Relaxed surfaces of ScCuSn (P63mc)

Miller indices refer to the conventional cell with roughly a = 4.4 Å, c = 6.8 Å. A slab's termination, or an adsorbate's site, needn't be the most stable one. Unless it was free, the lattice is the bulk crystal's, which may come from another functional.

A (10-12) slab (6 Cu, 6 Sc and 6 Sn atoms), relaxed in RPBE with the first 6 atoms held:
18
Lattice="4.4639 0 0 0 10.4022 0 0 0 21.4489" pbc="T T F"
Cu 0 7.363 10.036
Sn 2.232 2.625 10.551
Cu 0 1.204 10.898
Sc 0 4.662 10.888
Sc 2.232 9.863 10.888
Sn 2.232 6.868 11.413
Sn 0 5.602 7.808
Cu 2.232 0.735 8.335
Sc 2.232 7.578 8.315
Sc 0 2.501 8.395
Sn 0 9.763 8.672
Cu 2.232 4.592 8.795
Cu 2.232 4.609 12.766
Sn 0 10.181 13.271
Sc 0 6.942 13.356
Cu 2.232 8.801 13.37
Sc 2.232 1.828 13.478
Sn 0 3.924 14.021

A (10-12) slab (6 Cu, 6 Sc and 6 Sn atoms), relaxed in RPBE with the first 8 atoms held:
18
Lattice="4.4639 0 0 0 10.4022 0 0 0 21.4489" pbc="T T F"
Sn 0 5.602 6.558
Cu 2.232 0.735 7.085
Sc 0 2.501 7.145
Sc 2.232 7.578 7.065
Sn 0 9.763 7.422
Cu 2.232 4.592 7.545
Cu 0 7.363 8.786
Sn 2.232 2.625 9.301
Sc 0 4.652 9.658
Sc 2.232 9.858 9.653
Cu 0 1.225 9.775
Sn 2.232 6.833 10.098
Cu 2.232 4.62 11.528
Sc 0 6.933 12.071
Cu 2.232 8.752 12.108
Sn 0 10.149 12.068
Sc 2.232 1.816 12.225
Sn 0 3.914 12.767

A (10-12) slab (6 Cu, 6 Sc and 6 Sn atoms), relaxed in RPBE with the first 10 atoms held:
18
Lattice="4.4639 0 0 0 10.4022 0 0 0 21.4489" pbc="T T F"
Sn 0 3.924 6.178
Sc 2.232 1.828 6.721
Sc 0 6.942 6.843
Cu 2.232 8.801 6.828
Sn 0 10.181 6.928
Cu 2.232 4.609 7.433
Sn 2.232 6.868 8.786
Cu 0 1.204 9.301
Sc 0 4.662 9.311
Sc 2.232 9.863 9.311
Sn 2.232 2.599 9.692
Cu 0 7.459 10.135
Cu 2.232 4.617 11.385
Sn 0 9.789 11.541
Sc 0 2.522 11.821
Cu 2.232 0.743 11.877
Sc 2.232 7.6 11.88
Sn 0 5.633 12.361

A (10-12) slab with H added as an adsorbate (12 Cu, 1 H, 12 Sc and 12 Sn atoms), relaxed in RPBE with the first 16 atoms held:
37
Lattice="8.9278 0 0 0 10.4022 0 0 0 21.4489" pbc="T T F"
Sn 0 5.602 6.558
Sn 4.464 5.602 6.558
Cu 2.232 0.735 7.085
Cu 6.696 0.735 7.085
Sc 0 2.501 7.145
Sc 4.464 2.501 7.145
Sc 2.232 7.578 7.065
Sc 6.696 7.578 7.065
Sn 0 9.763 7.422
Sn 4.464 9.763 7.422
Cu 2.232 4.592 7.545
Cu 6.696 4.592 7.545
Cu 0 7.363 8.786
Cu 4.464 7.363 8.786
Sn 2.232 2.625 9.301
Sn 6.696 2.625 9.301
Sc 4.48 4.668 9.651
Sc 8.911 4.668 9.651
Sc 6.696 9.849 9.656
Sc 2.232 9.855 9.681
Cu 4.465 1.225 9.768
Cu 8.927 1.225 9.768
Sn 2.232 6.839 10.019
Sn 6.696 6.85 10.203
Cu 2.232 4.607 11.482
Cu 6.696 4.6 11.544
Sn 4.47 10.153 12.044
Sn 8.922 10.153 12.044
Cu 6.696 8.746 12.132
Sc 2.232 1.802 12.227
Sc 6.696 1.8 12.23
Sc 0.206 6.939 12.16
Sc 4.257 6.939 12.16
Cu 2.232 8.776 12.218
Sn 0.012 3.877 12.736
Sn 4.452 3.877 12.736
H 2.232 7.446 13.194

A (10-12) slab with H added as an adsorbate (12 Cu, 1 H, 12 Sc and 12 Sn atoms), relaxed in RPBE with the first 20 atoms held:
37
Lattice="8.9278 0 0 0 10.4022 0 0 0 21.4489" pbc="T T F"
Sn 0 3.924 6.178
Sn 4.464 3.924 6.178
Sc 2.232 1.828 6.721
Sc 6.696 1.828 6.721
Sc 0 6.942 6.843
Sc 4.464 6.942 6.843
Cu 2.232 8.801 6.828
Cu 6.696 8.801 6.828
Sn 0 10.181 6.928
Sn 4.464 10.181 6.928
Cu 2.232 4.609 7.433
Cu 6.696 4.609 7.433
Sn 2.232 6.868 8.786
Sn 6.696 6.868 8.786
Cu 0 1.204 9.301
Cu 4.464 1.204 9.301
Sc 0 4.662 9.311
Sc 4.464 4.662 9.311
Sc 2.232 9.863 9.311
Sc 6.696 9.863 9.311
Sn 6.696 2.611 9.564
Sn 2.232 2.59 9.756
Cu 4.465 7.461 10.132
Cu 8.926 7.461 10.133
Cu 6.696 4.705 11.229
Cu 2.232 4.583 11.443
Sn 0.039 9.781 11.523
Sn 4.424 9.781 11.524
Sc 4.645 2.48 11.839
Sc 8.748 2.479 11.839
Cu 2.232 0.813 11.894
Sc 2.232 7.568 11.88
Sc 6.696 7.625 11.88
Cu 6.696 0.506 12.081
Sn 4.482 5.613 12.356
Sn 8.91 5.612 12.356
H 6.697 1.983 12.776

A (10-12) slab with S added as an adsorbate (12 Cu, 1 S, 12 Sc and 12 Sn atoms), relaxed in RPBE with the first 20 atoms held:
37
Lattice="8.9278 0 0 0 10.4022 0 0 0 21.4489" pbc="T T F"
Sn 0 3.924 6.178
Sn 4.464 3.924 6.178
Sc 2.232 1.828 6.721
Sc 6.696 1.828 6.721
Sc 0 6.942 6.843
Sc 4.464 6.942 6.843
Cu 2.232 8.801 6.828
Cu 6.696 8.801 6.828
Sn 0 10.181 6.928
Sn 4.464 10.181 6.928
Cu 2.232 4.609 7.433
Cu 6.696 4.609 7.433
Sn 2.232 6.868 8.786
Sn 6.696 6.868 8.786
Cu 0 1.204 9.301
Cu 4.464 1.204 9.301
Sc 0 4.662 9.311
Sc 4.464 4.662 9.311
Sc 2.232 9.863 9.311
Sc 6.696 9.863 9.311
Sn 2.232 2.64 9.544
Sn 6.696 2.581 9.76
Cu 0 7.435 10.108
Cu 4.464 7.435 10.108
Cu 6.696 4.575 11.445
Sn 4.489 9.749 11.474
Sn 8.902 9.749 11.474
Cu 2.232 4.427 11.573
Cu 6.696 0.716 11.888
Sc 0.14 2.454 11.898
Sc 4.323 2.454 11.898
Sc 2.232 7.569 11.855
Sc 6.696 7.562 11.873
Cu 2.232 0.34 12.241
Sn 0.004 5.645 12.317
Sn 4.46 5.645 12.317
S 2.232 2.388 13.28

A (10-12) slab with S added as an adsorbate (12 Cu, 1 S, 12 Sc and 12 Sn atoms), relaxed in RPBE with the first 16 atoms held:
37
Lattice="8.9278 0 0 0 10.4022 0 0 0 21.4489" pbc="T T F"
Sn 0 5.602 6.558
Sn 4.464 5.602 6.558
Cu 2.232 0.735 7.085
Cu 6.696 0.735 7.085
Sc 0 2.501 7.145
Sc 4.464 2.501 7.145
Sc 2.232 7.578 7.065
Sc 6.696 7.578 7.065
Sn 0 9.763 7.422
Sn 4.464 9.763 7.422
Cu 2.232 4.592 7.545
Cu 6.696 4.592 7.545
Cu 0 7.363 8.786
Cu 4.464 7.363 8.786
Sn 2.232 2.625 9.301
Sn 6.696 2.625 9.301
Sc 4.483 4.677 9.647
Sc 8.908 4.677 9.647
Sc 6.696 9.835 9.648
Sc 2.232 9.852 9.684
Cu 4.468 1.234 9.768
Cu 8.924 1.234 9.768
Sn 2.232 6.853 10.044
Sn 6.696 6.845 10.245
Cu 2.232 4.569 11.471
Cu 6.696 4.587 11.577
Sn 4.496 10.148 12.018
Sn 8.896 10.148 12.018
Cu 6.696 8.738 12.14
Sc 2.232 1.742 12.204
Sc 6.696 1.76 12.227
Sc 0.293 6.887 12.289
Sc 4.171 6.887 12.289
Cu 2.232 8.911 12.271
Sn 0.012 3.737 12.659
Sn 4.452 3.737 12.659
S 2.232 7.164 13.817

A (10-12) slab (12 Cu, 12 Sc and 12 Sn atoms), relaxed in RPBE with the first 20 atoms held:
36
Lattice="8.9278 0 0 0 10.4022 0 0 0 21.4489" pbc="T T F"
Sn 0 3.924 6.178
Sn 4.464 3.924 6.178
Sc 2.232 1.828 6.721
Sc 6.696 1.828 6.721
Sc 0 6.942 6.843
Sc 4.464 6.942 6.843
Cu 2.232 8.801 6.828
Cu 6.696 8.801 6.828
Sn 0 10.181 6.928
Sn 4.464 10.181 6.928
Cu 2.232 4.609 7.433
Cu 6.696 4.609 7.433
Sn 2.232 6.868 8.786
Sn 6.696 6.868 8.786
Cu 0 1.204 9.301
Cu 4.464 1.204 9.301
Sc 0 4.662 9.311
Sc 4.464 4.662 9.311
Sc 2.232 9.863 9.311
Sc 6.696 9.863 9.311
Sn 2.232 2.592 9.686
Sn 6.696 2.594 9.687
Cu 0 7.463 10.13
Cu 4.464 7.463 10.13
Cu 2.232 4.63 11.355
Cu 6.696 4.635 11.352
Sn 4.465 9.787 11.544
Sn 8.927 9.787 11.544
Sc 0.003 2.516 11.818
Sc 4.461 2.516 11.818
Cu 2.232 0.732 11.878
Cu 6.696 0.74 11.872
Sc 2.232 7.605 11.877
Sc 6.696 7.603 11.877
Sn 0.001 5.625 12.36
Sn 4.463 5.625 12.36
